Relaxed structures: PtSr on amorphous Al2O3

The learned potential PET-MAD made the oxide and the electrode by melting and quenching. DFT then relaxed the atoms toward forces of 0.1 eV/Å.

A periodic stack of oxide and electrode (Al58O87Pt17Sr17), relaxed in r2SCAN:
179
Lattice="10.5 0 0 0 10.5 0 0 0 26.0755" pbc="T T T"
Al 2.426 6.445 0.007
O 8.862 2.649 0.116
O 4.459 10.415 0.119
O 0.761 6.856 0.287
Al 1.579 3.174 0.403
O 9.024 5.991 0.435
O 8.846 8.544 0.433
O 6.448 6.967 0.492
Al 8.508 10.362 0.554
Al 4.667 1.488 0.739
O 3.358 2.717 0.659
O 1.065 1.506 1.115
O 0.106 4.044 1.125
Al 5.122 6.018 1.174
O 2.145 9.181 1.341
O 3.491 6.537 1.523
Al 7.531 7.95 1.48
Al 10.423 5.78 1.62
O 7.186 9.628 1.809
O 9.195 0.857 1.87
Al 9.297 2.683 1.877
O 5.713 1.398 2.179
O 5.788 5.171 2.527
O 7.806 3.474 2.554
Al 0.371 0.865 2.675
O 1.096 6.256 2.877
Al 1.932 9.376 2.997
Al 6.474 0.005 3.104
Al 7.597 5.234 3.141
Al 2.775 6.565 3.126
O 7.359 7.153 3.072
O 9.342 5.556 3.164
Al 6.502 2.544 3.314
O 0.16 9.637 3.327
O 10.359 2.434 3.4
O 2.123 0.6 3.479
O 3.289 5.147 4.023
O 2.649 8.108 3.993
O 5.09 3.163 4.16
Al 5.102 4.959 4.175
O 5.694 9.312 4.189
O 7.1 1.185 4.308
Al 0.059 6.079 4.331
Al 6.526 7.726 4.521
O 6.972 4.802 4.777
O 5.162 6.633 4.908
Al 10.26 9.284 5.024
Al 10.453 2.977 5.079
Al 2.18 0.804 5.223
O 0.699 4.649 5.217
O 0.252 7.561 5.28
Al 2.469 4.795 5.607
O 8.795 9.982 5.618
O 3.947 0.918 5.679
Al 4.932 9.901 5.737
Al 4.711 2.572 5.774
O 8.826 2.837 5.769
Al 2.085 8.113 5.811
O 1.366 9.794 5.803
O 1.161 2.021 5.899
O 7.369 7.738 6.037
Al 7.884 1.167 6.123
Al 7.498 3.936 6.258
O 2.676 6.431 6.311
O 3.834 8.665 6.345
O 3.594 3.74 6.358
Al 4.379 6.967 6.469
O 6.31 2.599 6.561
O 6.294 10.19 6.75
Al 7.879 9.298 7.141
Al 7.149 6.707 7.513
O 7.739 5.06 7.557
O 5.4 6.755 7.83
Sr 0.934 1.19 8.403
O 8.031 7.949 8.411
Pt 8.591 0.704 8.594
Sr 5.693 1.191 8.756
Sr 10.391 7.883 9.467
Sr 4.021 7.9 9.62
Sr 8.302 3.999 10.032
Sr 7.505 8.556 10.778
Pt 9.968 0.288 10.878
Pt 7.483 1.264 11.1
Pt 5.216 10.136 11.38
Pt 9.415 6.131 11.889
Pt 10.064 8.707 12.449
Pt 4.483 7.743 12.502
Sr 4.83 2.519 12.55
Sr 0.096 2.58 12.752
Sr 1.84 6.066 12.822
Sr 2.372 10.035 12.787
Pt 7.662 2.988 13.216
Sr 6.7 5.906 13.348
Sr 7.301 10.418 14.007
Pt 10.078 7.153 14.561
Pt 9.078 4.718 14.729
Pt 3.297 3.47 14.821
Pt 3.996 6.071 14.763
Pt 4.731 8.79 14.877
Pt 10.242 9.88 14.93
Pt 4.131 0.873 15.06
Pt 1.511 1.417 15.224
Pt 9.32 2.041 15.297
Sr 2.122 8.279 16.181
Sr 6.071 3.066 16.41
Sr 0.984 4.306 16.44
Sr 8.28 6.97 16.783
Sr 9.859 0.607 17.759
O 1.991 6.734 18.216
O 4.904 5.501 18.522
O 9.701 7.959 18.643
O 7.942 5.133 18.758
O 6.003 2.219 18.885
Al 3.439 6.228 19.122
Al 6.445 5.798 19.268
Al 0.615 7.114 19.291
O 6.806 7.629 19.26
O 7.995 10.142 19.399
Al 9.301 4.251 19.587
Al 6.745 0.808 19.711
Al 8.422 8.447 19.735
O 0.053 5.556 20.025
O 4.001 7.643 20.141
Al 5.537 8.448 20.283
Al 5.859 3.143 20.393
O 5.361 10.24 20.408
O 2.697 5.539 20.624
O 1.223 8.02 20.698
O 6.05 4.909 20.888
O 7.045 1.91 21.096
O 4.475 2.45 21.346
O 9.011 3.864 21.304
Al 1.129 5.139 21.389
O 8.934 7.956 21.38
Al 2.754 7.226 21.539
Al 4.452 0.602 21.669
O 6.301 7.808 21.737
O 2.736 0.936 22.198
Al 8.245 2.615 22.173
O 1.388 3.546 22.209
Al 5.797 6.136 22.186
Al 0.061 7.851 22.215
Al 2.939 2.743 22.287
O 1.239 6.499 22.562
O 3.166 8.797 22.596
O 4.17 6.468 22.753
O 0.335 9.623 22.755
Al 7.829 7.899 22.856
O 9.584 1.692 22.975
Al 2.014 10.05 23.051
O 5.289 0.63 23.245
O 7.861 9.706 23.29
Al 0.196 3.069 23.508
O 6.99 6.287 23.515
Al 9.446 10.472 23.534
O 7.099 2.707 23.552
Al 5.394 2.337 23.662
O 3.881 3.262 23.705
O 9.445 7.6 23.826
Al 4.202 7.904 23.774
O 9.899 4.404 24.176
O 5.675 8.568 24.323
Al 6.389 10.12 24.29
O 1.159 2.37 24.83
O 2.069 10.266 24.811
Al 6.588 5.831 25.15
O 3.203 7.78 25.224
O 9.833 0.061 25.265
Al 7.304 2.527 25.38
Al 3.919 3.838 25.423
O 7.247 0.625 25.511
O 5.465 2.503 25.5
O 7.357 4.356 25.529
Al 9.756 7.364 25.54
Al 0.867 0.794 25.609
O 4.917 5.287 25.63
Al 9.139 4.37 25.699
O 2.361 4.715 25.73
Al 3.092 9.405 26.026

A periodic stack of oxide and electrode (Al58O87Pt17Sr17), relaxed in r2SCAN:
179
Lattice="10.5 0 0 0 10.5 0 0 0 25.226" pbc="T T T"
O 9.827 0.673 0.061
O 2.265 1.424 0.328
O 7.075 2.273 0.302
O 6.734 7.318 0.629
Al 8.17 0.956 0.814
O 2.062 9.458 0.889
Al 2.01 7.632 0.961
Al 0.189 9.676 0.996
O 5.004 3.318 1.145
O 0.135 2.929 1.168
Al 6.788 3.957 1.169
O 3.947 7.653 1.157
Al 1.273 4.446 1.356
O 0.258 8.005 1.735
Al 2.258 0.499 1.806
O 1.993 6.098 1.877
O 10.191 5.088 2.102
O 6.267 5.342 2.309
Al 9.525 3.489 2.379
Al 6.997 6.934 2.4
O 0.646 0.244 2.535
O 8.44 0.585 2.459
O 2.462 3.838 2.538
Al 3.976 3.01 2.566
O 7.795 3.554 2.568
Al 10.326 6.691 2.791
O 3.528 1.245 2.897
Al 4.215 7.792 2.901
O 5.946 8.129 3.225
O 8.576 6.97 3.268
Al 9.771 0.807 3.535
Al 2.374 5.339 3.604
O 9.887 2.599 3.867
Al 6.546 4.256 3.861
O 3.842 6.376 3.927
O 3.506 9.138 3.863
O 4.848 3.558 4.025
O 0.939 6.334 4.158
Al 4.029 0.33 4.331
O 5.792 0.189 4.763
O 6.593 5.857 4.847
Al 6.162 8.942 4.83
O 7.258 2.995 5.034
O 2.307 4.131 5.013
Al 8.289 6.635 5.067
O 9.51 0.147 5.175
Al 8.99 3.349 5.225
O 9.011 5.051 5.405
Al 4.95 6.285 5.372
O 7.637 8.405 5.535
Al 3.226 8.787 5.71
Al 6.437 1.62 5.808
Al 3.871 3.58 5.806
O 4.908 8.052 5.833
O 3.214 0.067 5.91
Al 0.804 6.617 5.882
O 9.771 7.456 5.952
Al 9.204 9.11 6.085
O 4.841 2.136 6.341
Al 1.215 3.611 6.363
O 2.111 7.684 6.371
O 10.095 2.673 6.51
O 4.382 5.12 6.483
Al 9.33 1.025 6.914
O 0.853 5.226 6.963
O 7.588 1.257 7.056
O 2.569 2.745 7.06
Al 3.548 1.217 7.404
O 9.652 9.919 7.578
Sr 9.14 5.168 8.246
Sr 2.878 6.087 8.276
Sr 6.111 8.46 9.276
Pt 3.662 0.175 9.525
Sr 0.257 9.038 9.631
Sr 6.391 1.916 9.66
Pt 6.621 5.425 10.264
Pt 0.547 5.77 10.345
Sr 2.028 2.791 10.508
Pt 3.48 8.183 10.633
Pt 4.031 5.464 10.744
Pt 8.617 7.202 10.794
Pt 7.473 9.563 11.67
Pt 2.137 10.295 11.735
Sr 8.843 4.467 12.145
Pt 7.066 1.578 12.611
Sr 1.723 6.822 12.744
Sr 9.739 0.542 12.822
Sr 4.79 3.533 12.834
Sr 6.037 7.027 12.763
Sr 4.673 10.373 13.169
Pt 9.078 8.038 13.355
Pt 1.952 1.815 13.479
Pt 7.347 3.474 14.458
Pt 2.486 4.071 14.622
Pt 8.091 5.944 14.883
Sr 1.528 9.731 15.235
Pt 10.46 7.116 15.416
Pt 2.532 6.47 15.573
Pt 4.176 8.467 15.648
Sr 10.235 4.033 15.913
Sr 7.369 8.774 15.881
Sr 5.164 4.885 16.263
Al 4.034 10.054 17.436
O 4.653 1.279 18.056
O 2.349 9.816 18.087
O 7.721 0.713 18.232
O 7.919 8.305 18.199
Sr 1.372 7.265 18.285
O 10.039 3.271 18.384
O 10.178 0.519 18.611
O 4.681 4.06 18.628
Al 9.006 1.876 18.77
O 2.11 2.036 18.816
O 5.172 9.541 18.829
Al 6.081 0.593 18.906
Al 8.953 9.625 18.858
Al 3.849 2.534 18.99
Al 1.393 0.382 19.058
Al 7.46 6.925 19.166
O 5.595 6.841 19.259
Al 1.004 3.325 19.357
O 7.339 5.04 19.578
O 10.217 8.508 19.59
Al 5.546 5.112 19.687
O 2.035 4.681 19.768
Al 4.783 8.273 19.933
O 8.468 2.376 20.438
O 6.14 1.298 20.501
O 8.334 9.958 20.517
O 3.883 2.704 20.818
Al 8.225 4.117 20.831
O 7.999 7.263 20.821
O 1.271 0.018 20.853
O 3.225 8.401 20.881
O 0.669 2.705 21.035
Al 3.19 4.343 21.07
Al 9.31 8.486 21.143
O 4.801 5.146 21.33
Al 7.799 0.908 21.424
O 5.605 8.621 21.459
Al 1.718 8.987 21.645
O 9.611 4.836 21.67
Al 0.477 1.194 21.938
Al 5.107 1.783 21.909
O 0.321 8.004 22.103
Al 0.537 4.006 22.216
Al 6.99 7.831 22.15
O 7.313 4.187 22.385
Al 4.159 9.17 22.424
O 4.068 0.468 22.462
O 9.384 0.682 22.519
O 2.146 4.767 22.465
O 6.62 0.894 22.825
O 8.317 8.742 22.837
Al 5.664 4.883 22.946
O 2.511 9.331 23.221
O 1.487 1.489 23.325
O 5.072 3.147 23.337
O 6.58 6.544 23.291
Al 8.775 4.496 23.471
O 10.18 3.4 23.68
Al 0.141 7.437 23.79
O 5.156 8.775 23.942
Al 9.041 10.05 23.92
Al 2.907 0.54 23.995
O 9.339 6.233 23.995
Al 2.625 5.371 24.097
Al 6.033 10.338 24.14
O 4.364 5.816 24.161
O 1.675 6.858 24.522
O 10.203 8.886 24.635
Al 7.731 6.506 24.668
Al 0.817 2.367 24.839
O 4.688 0.748 24.887
Al 5.363 2.357 24.924
O 1.901 4.076 24.988
O 7.589 4.761 24.986
Al 5.053 7.321 24.999
O 7.541 10.143 25.001

A periodic stack of oxide and electrode (Al58O87Pt17Sr17), relaxed in r2SCAN:
179
Lattice="10.5 0 0 0 10.5 0 0 0 26.3431" pbc="T T T"
O 8.297 8.241 0.034
O 0.319 10.154 0.368
O 6.021 10.357 0.396
O 8.275 1.554 0.465
O 5.72 7.212 0.567
Al 6.595 5.709 0.842
Al 9.471 7.081 0.797
Al 6.624 8.699 0.778
Al 9.778 0.877 1.078
Al 3.624 6.016 1.263
Al 1.778 8.889 1.264
Al 2.354 1.406 1.451
O 5.119 4.894 1.554
O 0.503 7.631 1.679
Al 7.089 0.741 1.791
O 8.096 6.323 1.809
O 3.218 7.705 2.03
O 0.626 1.604 2.099
O 3.248 2.733 2.135
O 2.459 10.28 2.237
O 6.112 2.063 2.387
O 2.369 5.222 2.362
Al 4.936 3.313 2.498
O 6.825 9.363 2.47
O 8.842 0.467 2.581
Al 1.25 6.48 2.916
Al 2.519 3.692 3.497
O 10.232 5.804 3.456
Al 8.508 6.107 3.501
Al 10.147 1.008 3.6
Al 3.677 8.023 3.744
Al 10.071 3.974 3.911
Al 2.28 0.135 3.984
O 4.217 4.03 4.052
Al 6.802 8.8 4.128
O 8.293 4.52 4.298
O 2.125 7.221 4.292
O 5.335 7.702 4.373
O 2.633 1.759 4.492
O 8.036 7.471 4.518
O 0.595 10.228 4.48
O 9.838 2.292 4.713
O 1.237 4.138 4.699
O 3.42 9.534 4.709
O 6.736 10.108 5.412
Al 4.461 4.373 5.79
Al 7.627 4.352 5.949
Al 3.491 1.942 6.038
O 5.204 2.371 5.976
O 6.039 5.16 5.988
Al 2.159 6.898 6.036
O 3.791 6.147 6.097
Al 5.383 6.949 6.094
Al 0.239 9.537 6.199
Al 8.483 7.146 6.316
Al 6.555 1.388 6.49
Al 9.684 2.028 6.477
O 7.91 2.601 6.533
Al 1.355 4.191 6.53
O 3.036 3.565 6.607
Al 3.308 9.529 6.557
O 9.735 8.23 6.677
O 1.814 8.599 6.657
O 8.605 5.483 6.848
O 6.891 7.664 6.89
O 10.218 0.476 7.005
O 1.188 5.854 6.957
O 4.684 8.565 6.964
Al 6.299 9.325 6.993
O 3.086 0.641 7.104
O 0.199 3.156 7.321
O 6.385 0.303 7.875
Sr 0.633 7.33 8.933
Sr 1.622 1.638 9.136
Sr 8.751 4.38 9.194
Pt 5.997 3.502 10.119
Sr 5.384 0.403 10.339
Pt 1.158 4.496 10.437
Sr 4.884 6.669 10.352
Pt 2.527 9.059 10.777
Pt 9.005 6.638 11.222
Sr 9.498 9.902 11.852
Sr 3.77 3.689 12.107
Pt 6.983 4.991 12.131
Pt 2.374 0.823 12.238
Pt 7.134 2.179 12.157
Pt 6.773 7.671 12.322
Sr 1.263 6.724 12.429
Sr 9.835 3.515 12.676
Pt 6.804 10.158 13.087
Pt 4.684 1.23 13.543
Sr 3.934 8.777 13.711
Pt 5.084 6.054 13.823
Pt 1.115 9.67 13.901
Pt 8.482 1.314 14.374
Sr 8.463 7.046 14.592
Sr 6.484 3.557 14.782
Pt 2.862 5.401 15.042
Sr 2.147 2.295 15.102
Pt 0.211 4.736 15.314
Pt 0.964 7.392 15.251
Sr 6.37 0.198 16.207
Pt 9.226 2.788 16.395
Sr 10.199 10.189 16.408
Sr 4.506 5.539 17.65
Sr 0.442 6.084 17.901
Al 8.416 2.155 18.652
Al 8.08 9.505 18.68
O 6.559 10.423 18.797
O 9.155 0.446 19.16
O 10.185 8.606 19.151
O 2.672 6.438 19.328
O 6.773 3.074 19.389
O 6.466 5.789 19.409
O 2.184 9.67 19.501
O 4.329 1.119 19.581
O 3.789 3.899 19.56
O 1.058 1.468 19.745
O 4.78 8.405 19.698
O 9.293 5.876 19.803
Al 0.216 10.194 19.843
Al 5.104 2.769 19.95
O 9.181 3.233 19.918
Al 7.812 4.634 19.94
Al 2.962 8.114 19.924
Al 5.346 10.152 19.983
Al 2.66 0.795 20.051
O 7.709 8.31 20.122
Al 6.215 7.329 20.161
Al 9.332 7.582 20.267
Al 2.691 4.983 20.429
Al 0.245 2.825 20.586
O 0.975 4.479 20.794
O 2.687 7.832 21.631
O 0.318 9.9 21.587
O 5.098 2.618 21.736
O 8.048 5.076 21.742
Al 9.942 5.431 21.669
O 2.737 0.98 21.805
O 10.257 7.208 21.757
O 5.239 10.206 21.774
O 5.772 7.031 21.874
O 3.534 5.202 22.024
O 0.231 2.231 22.268
Al 3.998 6.902 22.413
Al 1.17 0.604 22.63
Al 4.33 1.193 22.614
Al 0.93 8.288 22.684
Al 6.886 5.897 22.827
Al 4.535 3.904 22.86
O 10.273 4.891 23.415
Al 5.469 9.307 23.369
O 1.801 9.643 23.537
O 5.708 4.908 23.566
O 3.617 2.638 23.705
Al 0.015 3.058 23.852
O 1.689 6.932 23.893
O 4.319 7.913 23.865
O 7.05 9.044 23.915
O 8.061 6.5 24.049
O 4.726 0.249 24.127
O 10.083 8.763 24.243
O 0.97 1.313 24.423
Al 8.418 8.239 24.529
O 8.95 3.235 24.69
Al 8.88 5.091 24.837
Al 2.416 2.322 24.912
O 1.396 3.771 24.949
Al 1.19 5.568 24.944
Al 2.956 7.616 24.958
Al 0.866 9.789 25.044
O 5.968 2.386 25.538
Al 5.048 0.965 25.713
Al 7.579 2.865 25.801
O 10.132 5.952 25.884
O 2.265 8.876 25.936
O 2.819 6.128 25.993
O 7.551 4.673 26.117
O 3.208 1.389 26.209

A periodic stack of oxide and electrode (Al58O87Pt17Sr17), relaxed in r2SCAN:
179
Lattice="10.5 0 0 0 10.5 0 0 0 25.6675" pbc="T T T"
O 7.518 2.765 0.149
O 8.518 5.327 0.242
O 4.832 2.995 0.251
O 5.619 6.309 0.495
O 7.851 0.097 0.553
Al 4.579 4.872 0.635
O 3.247 7.948 0.614
Al 7.373 6.623 0.728
O 2.849 4.9 1.152
Al 6.206 2.864 1.323
Al 5.001 7.894 1.332
O 3.788 0.722 1.413
Al 1.748 7.249 1.354
Al 0.15 1.967 1.488
O 0.279 6.054 1.466
O 7.089 8.23 1.558
Al 2.305 10.162 1.568
O 1.042 3.33 2.035
O 5.715 4.319 2.133
Al 7.755 0.64 2.175
O 1.334 8.82 2.249
O 1.301 0.894 2.298
O 6.196 1.469 2.406
O 9.185 1.638 2.42
O 7.833 6.042 2.606
O 4.621 9.227 2.566
Al 1.782 4.798 2.696
Al 9.609 6.107 2.84
Al 4.729 0.466 2.934
O 2.268 6.511 3.03
O 5.078 6.892 2.97
Al 7.778 8.334 3.226
Al 6.213 5.575 3.27
O 9.482 7.849 3.289
Al 2.004 2.196 3.464
O 7.703 10.095 3.538
O 2.835 3.79 3.848
Al 0.366 8.835 3.758
O 3.411 1.152 3.971
O 0.059 5.205 3.976
Al 9.783 1.399 4.073
Al 5.098 8.417 4.088
O 0.642 2.282 4.511
O 6.759 7.825 4.603
O 10.182 10.226 4.59
O 5.365 10.286 4.641
Al 2.532 6.948 4.709
O 8.316 1.899 4.941
O 6.359 5.139 4.994
Al 6.941 0.604 5.123
O 1.162 8.011 5.084
O 3.87 7.949 5.257
Al 4.114 0.954 5.627
Al 3.159 3.929 5.618
O 5.69 1.968 5.717
Al 0.37 5.2 5.704
O 2.198 5.467 5.744
Al 6.547 6.728 6.05
Al 6.109 3.707 6.142
O 2.669 2.349 6.329
Al 9.578 10.297 6.281
Al 8.937 2.685 6.438
O 7.838 10.253 6.356
O 10.378 3.762 6.572
O 4.514 4.182 6.724
O 10.353 6.394 6.838
O 10.066 1.358 6.919
Al 0.754 7.87 6.877
O 7.604 3.592 7.047
O 3.865 10.388 6.999
Al 3.975 8.583 7.085
Al 1.038 2.43 7.248
O 10.259 9.191 7.389
O 2.335 8.008 7.606
Pt 5.821 7.325 8.201
Sr 3.194 5.837 8.636
Sr 7.761 9.546 8.613
Sr 4.185 2.064 8.656
Sr 9.228 5.088 8.661
Sr 1.043 10.082 9.353
Pt 1.247 3.081 9.557
Pt 9.334 1.93 10.185
Pt 7.298 7.092 10.323
Pt 9.856 7.488 10.431
Pt 6.783 1.333 10.524
Sr 4.78 9.038 10.789
Pt 1.243 5.559 10.909
Pt 3.259 3.746 11.261
Sr 6.363 4.289 11.444
Pt 4.459 1.444 11.781
Pt 1.448 8.353 11.758
Sr 8.689 9.992 12.016
Sr 0.972 2.116 12.531
Pt 6.791 7.41 12.789
Pt 2.907 10.25 13.012
Sr 3.306 6.415 13.091
Sr 9.756 6.402 13.189
Pt 0.474 9.661 13.911
Pt 5.852 5.552 14.349
Sr 4.484 2.943 14.402
Sr 5.501 9.471 14.371
Pt 8.345 8.658 14.604
Pt 4.312 7.112 15.919
Pt 10.447 8.25 16.108
Sr 2.517 9.748 16.263
Sr 8.915 0.219 16.755
Sr 7.295 6.6 16.756
Sr 1.936 5.817 17.142
O 10.231 5.675 18.141
Al 10.016 7.445 18.268
O 7.62 4.712 18.356
O 2.556 0.059 18.824
O 10.226 0.296 18.884
Al 9.264 4.541 18.965
O 8.492 7.714 19.104
O 7.795 1.741 19.222
Al 1.059 9.801 19.347
O 0.867 8.029 19.408
O 10.275 3.11 19.517
O 4.75 2.068 19.672
Al 9.401 1.525 19.774
Al 3.28 1.183 19.924
Al 7.035 5.148 19.938
O 1.808 5.403 19.863
Al 6.43 2.15 20.16
O 6.171 6.694 20.215
Al 1.179 3.875 20.435
O 2.559 2.775 20.472
O 6.088 3.857 20.571
O 8.728 5.116 20.596
Al 1.65 6.959 20.597
Al 7.601 7.839 20.577
Al 4.259 3.53 20.854
O 3.267 7.805 20.892
O 7.062 9.322 21.191
O 1.352 9.997 21.155
Al 4.72 6.789 21.27
O 9.237 0.775 21.438
O 3.826 0.322 21.472
O 4.069 5.177 21.537
Al 2.941 9.345 21.742
O 6.416 1.359 21.792
O 0.358 4.306 21.929
Al 9.634 5.825 22.017
Al 7.644 0.133 22.091
O 8.222 7.043 22.088
O 0.619 7.087 22.104
Al 0.228 0.338 22.232
Al 4.835 1.28 22.633
O 4.493 2.996 22.591
O 5.379 6.914 22.871
O 0.8 1.778 23.087
Al 4.839 4.762 23.19
Al 10.465 3.414 23.389
Al 7.046 6.693 23.386
O 2.767 8.688 23.375
Al 1.006 8.14 23.594
O 0.318 9.809 23.637
O 6.605 4.898 23.749
O 9.3 5.279 23.674
O 8.854 2.746 23.793
O 7.704 0.021 23.864
O 4.372 0.558 24.171
Al 1.127 0.862 24.632
Al 8.005 4.144 24.579
O 3.754 4.844 24.562
O 0.701 4.28 24.83
O 7.597 7.626 24.802
Al 3.651 9.195 24.883
Al 8.427 1.359 24.971
O 0.754 7.209 25.045
O 2.311 2.249 25.196
Al 2.344 4.025 25.327
Al 10.221 5.749 25.308
Al 7.082 9.3 25.258
Al 3.884 1.566 25.548
O 5.329 9.026 25.473
O 2.175 10.167 25.463
O 10.196 1.341 25.584

A periodic stack of oxide and electrode (Al58O87Pt17Sr17), relaxed in r2SCAN:
179
Lattice="10.5 0 0 0 10.5 0 0 0 24.8469" pbc="T T T"
Al 1.998 1.624 0.174
Al 9.539 3.025 0.254
O 1.902 5.521 0.489
O 6.754 5.426 0.573
Al 0.254 6.014 0.551
O 4.032 1.067 0.824
O 2.926 9.082 0.916
O 8.839 1.644 1.174
O 3.974 4.369 1.221
O 9.965 4.493 1.246
Al 9.867 0.157 1.341
O 6.403 10.346 1.301
O 6.118 2.952 1.371
Al 7.057 1.449 1.46
Al 4.597 9.954 1.532
O 1.052 0.744 1.615
Al 7.183 8.741 1.631
O 0.345 7.459 1.687
Al 2.777 5.404 1.994
O 5.42 8.345 2.01
Al 4.438 2.829 2.07
Al 1.896 8.272 2.125
O 8.915 9.372 2.178
Al 6.947 5.656 2.311
O 7.804 7.198 2.483
O 2.77 2.31 2.621
O 3.052 7.04 2.661
Al 9.469 7.684 2.949
Al 9.567 4.418 2.993
Al 2.204 0.553 3.062
O 7.808 4.296 3.101
O 7.147 1.519 3.24
O 3.946 10.396 3.182
Al 4.665 7.444 3.274
O 5.511 5.901 3.351
O 1.438 9.385 3.433
O 2.172 4.759 3.524
O 9.871 5.975 3.624
O 5.107 3.26 3.742
O 10.441 3.168 3.833
Al 1.78 3.018 3.908
Al 6.977 3.099 4.193
O 1.422 1.286 4.54
Al 7.743 0.636 4.637
O 9.482 0.225 4.7
Al 5.055 4.774 4.669
O 9.864 8.124 4.674
O 4.683 8.28 4.809
Al 4.666 10.077 4.808
Al 0.367 9.565 4.918
Al 9.987 1.923 5.076
O 6.286 0.032 5.327
O 8.186 2.274 5.318
Al 2.277 5.147 5.318
Al 9.928 6.458 5.345
O 2.416 3.387 5.586
O 6.416 4.231 5.609
O 3.895 5.795 5.552
O 3.58 0.358 5.934
O 0.922 5.877 6.03
Al 2.051 1.783 6.448
O 8.708 5.803 6.365
Al 4.599 7.336 6.382
O 1.082 9.644 6.49
O 0.215 2.117 6.637
O 6.123 6.768 6.943
Al 7.102 5.272 6.967
Al 2.728 9.822 7.239
Sr 5.606 1.578 7.358
O 3.596 8.313 7.363
Sr 10.236 4.269 7.734
Sr 10.089 0.388 8.409
Pt 2.399 1.198 8.819
Sr 7.55 7.451 9.039
Pt 7.253 4.485 9.273
Pt 7.441 10.276 10.002
Pt 6.467 2.182 10.133
Sr 3.726 3.852 10.104
Pt 0.955 2.776 10.431
Pt 9.67 4.904 10.426
Sr 4.49 10.239 10.553
Sr 0.95 7.505 10.771
Pt 1.426 0.165 11.142
Sr 9.081 1.762 11.878
Pt 1.195 4.717 12.221
Sr 4.901 6.891 12.351
Pt 7.525 9.148 12.373
Sr 8.544 5.827 12.934
Pt 2.735 9.299 13.019
Sr 5.697 2.426 13.069
Sr 2.026 1.856 13.569
Pt 1.868 6.889 13.568
Pt 5.204 9.746 13.616
Pt 3.427 4.66 13.86
Sr 10.351 9.259 14.145
Pt 6.803 7.762 14.537
Pt 5.948 5.213 14.675
Pt 7.819 3.383 14.998
Pt 9.912 1.863 15.251
Sr 0.557 4.716 15.394
Sr 7.399 0.141 15.828
Sr 3.914 7.613 15.767
Sr 4.641 3.189 16.872
Al 0.547 2.141 17.365
Al 8.015 3.266 17.423
O 1.774 3.526 17.362
O 7.753 1.563 18.122
O 6.652 4.201 18.086
O 6.673 9.504 18.06
O 3.697 8.281 18.241
O 9.693 3.105 18.26
O 9.373 8.055 18.309
O 3.948 5.043 18.443
Al 2.189 4.802 18.469
O 1.444 6.485 18.471
Al 7.706 8.066 18.615
O 6.132 7.109 18.69
O 0.316 0.893 18.805
Al 5.233 8.707 18.839
Al 5.666 5.369 18.87
Al 6.584 0.575 19.12
O 5.246 1.739 19.07
Al 10.274 6.86 19.184
Al 9.191 1.548 19.297
O 9.338 5.447 19.263
Al 2.573 7.573 19.357
Al 1.314 0.198 20.096
Al 10.126 4.152 20.075
O 1.485 4.304 20.073
O 1.639 8.905 20.06
O 5.37 9.892 20.139
O 8.14 0.284 20.161
O 2.684 1.12 20.386
O 7.631 8.073 20.443
Al 4.22 1.793 20.482
O 9.588 2.588 20.695
O 5.962 5.398 20.685
O 3.118 6.535 20.717
O 4.114 3.538 21.004
O 0.062 7.048 21.014
Al 2.816 4.779 21.133
Al 6.484 6.987 21.259
Al 8.236 9.486 21.345
O 0.381 10.349 21.648
O 7.083 2.91 21.748
Al 5.685 3.977 21.728
Al 0.801 8.55 21.65
O 5.068 7.945 21.752
O 9.612 4.708 21.893
Al 5.238 9.767 21.941
O 5.077 1.236 22.018
Al 8.809 3.147 22.239
Al 9.35 6.409 22.286
O 9.314 8.535 22.416
O 6.953 10.012 22.431
Al 3.627 6.985 22.511
Al 7.044 1.294 22.634
O 7.458 6.498 22.676
O 2.916 5.272 22.807
O 2.207 8.187 22.834
O 8.875 1.385 22.859
Al 0.012 0.668 23.272
O 5.351 4.198 23.471
O 4.342 9.993 23.535
O 1.762 0.3 23.845
Al 4.546 1.352 23.883
O 8.298 3.64 24.046
O 4.688 6.76 23.978
Al 2.761 9.396 24.015
O 3.204 2.678 24.077
O 9.888 6.756 24.054
O 6.322 1.756 24.185
Al 3.629 4.473 24.233
Al 6.435 6.712 24.206
Al 9.08 8.408 24.15
O 0.404 2.27 24.32
Al 6.596 3.7 24.65
O 9.869 9.934 24.56
O 7.466 8.109 24.812
